Relaxed point defects in NaKTa2O6 (R3)

Each is one defect in a periodic cell, named by the atoms that it adds and removes. Nearby atoms may have rearranged, and its site needn't be the most stable one. Unless it was free, the lattice is the bulk crystal's, which may come from another functional.

One Na vacancy (K13Na12O78Ta26, charge -1), relaxed in r2SCAN:
129
Lattice="-11.2217 3.2394 -4.5859 -8.4163 -8.0985 4.5859 -2.8054 11.338 4.5859" pbc="T T T"
Ta -11.225 3.241 -4.523
O -12.661 2.429 -3.465
O -9.79 2.388 -3.482
O -11.19 4.889 -3.461
Ta -14.017 1.634 -2.246
Ta -8.438 1.626 -2.246
Ta -11.225 6.463 -2.246
O -16.892 -1.619 -1.133
O -9.775 0.73 -1.132
O -15.419 0.771 -1.14
O -12.633 0.798 -1.126
O -4.183 0.769 -1.134
O -6.982 0.85 -1.129
O -14.126 3.245 -1.131
O -8.401 3.242 -1.134
O -12.632 5.687 -1.133
O -9.766 5.759 -1.124
O -11.275 8.112 -1.14
O -12.599 10.583 -1.121
Na -14.04 -1.616 -1.041
Na -5.633 3.234 -1.041
Na -14.042 8.092 -1.04
Ta -16.84 0.004 0.033
Ta -11.23 0.022 0.029
Ta -5.615 -0.002 0.034
Ta -8.436 4.848 0.027
Ta -14.016 4.856 0.027
Ta -11.224 9.722 0.033
O -9.815 -0.851 1.134
O -15.421 -0.841 1.134
O -4.211 -0.845 1.137
O -18.234 4.016 1.134
O -7.001 4.025 1.143
O -15.423 8.882 1.139
O -9.81 8.872 1.132
K -16.838 -3.241 1.183
O -13.995 -3.243 1.167
K -11.223 -3.236 1.173
O -8.378 -3.245 1.162
O -18.243 -0.782 1.161
O -12.628 -0.801 1.168
O -7.026 -0.791 1.162
O -16.794 1.623 1.162
K -14.021 1.625 1.167
O -11.193 1.584 1.212
K -8.425 1.625 1.168
O -5.577 1.62 1.161
K -2.802 1.618 1.183
O -12.653 4.042 1.197
O -15.445 4.074 1.159
O -9.796 4.082 1.209
O -4.212 4.066 1.167
K -16.83 6.48 1.173
O -14.002 6.483 1.165
K -11.223 6.472 1.168
O -8.373 6.481 1.163
K -5.614 6.478 1.173
O -12.63 8.925 1.163
O -7.017 8.932 1.163
K -14.028 11.344 1.183
O -11.18 11.335 1.162
Ta -14.03 -1.618 2.331
Ta -8.427 -1.619 2.321
Ta -16.835 3.248 2.32
Ta -11.228 3.243 2.298
Ta -5.617 3.244 2.33
Ta -14.033 8.1 2.331
Ta -8.417 8.095 2.32
O -9.798 -2.472 3.449
O -14.084 0.009 3.448
O -8.477 0.002 3.448
O -18.21 2.393 3.448
O -6.996 2.386 3.448
O -16.89 4.864 3.448
O -9.795 7.247 3.447
O -8.474 9.717 3.449
O -11.282 -4.856 3.455
Na -8.431 -4.865 3.546
O -15.4 -2.461 3.457
O -12.594 -2.378 3.468
O -6.991 -2.376 3.461
Na -16.85 -0.004 3.539
Na -11.239 -0.004 3.538
Na -5.626 -0.006 3.539
O -12.598 2.392 3.461
O -15.401 2.484 3.459
O -9.795 2.48 3.472
O -4.19 2.482 3.468
Na -19.654 4.856 3.544
Na -14.039 4.858 3.536
O -11.271 4.857 3.462
Na -8.43 4.853 3.538
O -5.669 4.864 3.456
O -15.409 7.246 3.454
O -4.185 7.246 3.454
O -18.206 7.343 3.467
O -12.592 7.335 3.46
O -6.985 7.339 3.461
O -14.078 9.711 3.457
Na -11.238 9.713 3.54
Na -5.627 9.715 3.547
Ta -11.221 -3.237 4.628
Ta -14.025 1.628 4.614
Ta -8.429 1.625 4.614
Ta -16.84 6.476 4.628
Ta -11.224 6.473 4.615
Ta -5.618 6.486 4.628
O -9.808 -4.072 5.72
O -12.62 0.776 5.723
O -9.827 0.825 5.749
O -13.992 3.242 5.749
O -15.417 5.636 5.72
O -9.807 5.637 5.722
O -18.238 5.677 5.745
O -5.588 8.098 5.746
O -11.186 -1.616 5.75
K -8.416 -1.622 5.761
K -16.835 3.241 5.761
K -11.221 3.24 5.759
O -8.378 3.237 5.751
O -12.63 5.69 5.751
O -7.023 5.683 5.751
K -8.414 8.102 5.762
Ta -11.228 0.009 6.92
Ta -14.025 4.859 6.92
Ta -8.425 4.856 6.92
O -11.278 1.627 8.032
O -9.799 4.004 8.031
O -12.592 4.1 8.041

One K vacancy (K12Na13O78Ta26, charge -1), loosely relaxed in r2SCAN:
129
Lattice="-11.2217 3.2394 -4.5859 -8.4163 -8.0985 4.5859 -2.8054 11.338 4.5859" pbc="T T T"
O -9.815 2.397 -3.449
O -12.63 2.453 -3.422
O -11.183 4.858 -3.423
Ta -14.025 1.629 -2.263
Ta -8.429 1.625 -2.263
Ta -11.223 6.474 -2.263
O -16.889 -1.616 -1.134
O -15.404 0.773 -1.137
O -9.797 0.767 -1.134
O -4.183 0.77 -1.136
O -12.597 0.865 -1.12
O -6.988 0.865 -1.123
O -14.086 3.247 -1.132
O -8.476 3.242 -1.132
O -12.599 5.629 -1.133
O -9.788 5.723 -1.121
O -11.28 8.1 -1.136
O -12.597 10.582 -1.123
Na -14.051 -1.627 -1.046
Na -11.241 3.237 -1.039
Na -5.618 3.232 -1.046
Na -14.046 8.108 -1.045
Ta -16.833 -0.003 0.027
Ta -11.227 0.013 0.044
Ta -5.611 0.009 0.028
Ta -14.022 4.861 0.044
Ta -8.426 4.857 0.044
Ta -11.231 9.723 0.028
O -15.421 -0.841 1.137
O -9.812 -0.84 1.137
O -4.2 -0.841 1.135
O -18.228 4.019 1.14
O -12.613 4.018 1.141
O -7.004 4.015 1.138
O -15.417 8.876 1.14
O -9.813 8.877 1.133
K -16.83 -3.238 1.174
O -13.991 -3.235 1.167
K -11.222 -3.237 1.179
O -8.378 -3.236 1.165
O -18.24 -0.79 1.164
O -12.632 -0.789 1.169
O -7.017 -0.787 1.164
O -16.795 1.619 1.161
K -14.029 1.624 1.179
O -11.185 1.624 1.167
K -8.416 1.62 1.179
O -5.572 1.62 1.165
K -2.804 1.624 1.174
O -15.433 4.071 1.166
O -9.828 4.068 1.168
O -4.216 4.067 1.169
K -16.832 6.481 1.179
O -13.988 6.481 1.167
K -11.219 6.483 1.18
O -8.378 6.477 1.165
K -5.61 6.482 1.179
O -12.63 8.929 1.166
O -7.02 8.93 1.168
K -14.029 11.339 1.174
O -11.185 11.338 1.163
Ta -14.035 -1.609 2.34
Ta -8.419 -1.615 2.328
Ta -16.836 3.241 2.328
Ta -5.619 3.236 2.339
Ta -14.023 8.102 2.34
Ta -8.421 8.103 2.328
Ta -11.226 3.244 2.373
O -12.613 2.376 3.434
O -9.774 2.477 3.446
O -11.281 4.878 3.438
O -11.28 -4.853 3.454
Na -8.43 -4.869 3.535
O -15.409 -2.474 3.455
O -9.795 -2.47 3.452
O -12.596 -2.374 3.466
O -6.983 -2.377 3.463
Na -16.838 0.007 3.549
O -14.088 0.005 3.455
O -8.475 0.004 3.453
Na -5.636 0.001 3.549
O -18.213 2.388 3.451
O -6.988 2.385 3.454
O -15.402 2.484 3.463
O -4.174 2.484 3.468
Na -19.66 4.86 3.536
O -16.891 4.864 3.454
O -5.67 4.862 3.454
O -15.405 7.249 3.453
O -9.794 7.249 3.45
O -4.186 7.249 3.452
O -18.207 7.34 3.465
O -12.594 7.343 3.467
O -6.984 7.342 3.466
O -14.087 9.726 3.456
Na -11.235 9.703 3.548
O -8.476 9.725 3.452
Na -5.622 9.716 3.536
Na -11.236 0.005 3.553
Na -14.036 4.854 3.554
Na -8.436 4.853 3.554
Ta -8.42 -8.095 4.583
Ta -11.227 -3.237 4.624
Ta -14.004 1.644 4.638
Ta -8.451 1.635 4.637
Ta -16.836 6.485 4.625
Ta -11.221 6.45 4.639
Ta -5.612 6.481 4.625
O -9.807 -4.082 5.722
O -12.632 0.757 5.723
O -14.01 3.248 5.748
O -8.352 3.244 5.747
O -15.424 5.641 5.724
O -9.799 5.657 5.726
O -11.185 -1.621 5.751
K -8.417 -1.615 5.759
O -9.818 0.811 5.753
K -16.829 3.242 5.759
O -18.244 5.688 5.752
O -12.643 5.715 5.753
O -7.016 5.691 5.753
K -8.416 8.098 5.759
O -5.573 8.103 5.751
Ta -11.23 0.035 6.905
Ta -8.444 4.841 6.904
Ta -14.002 4.852 6.905
O -11.283 1.611 8.058
O -9.781 4.012 8.057
O -12.607 4.113 8.069
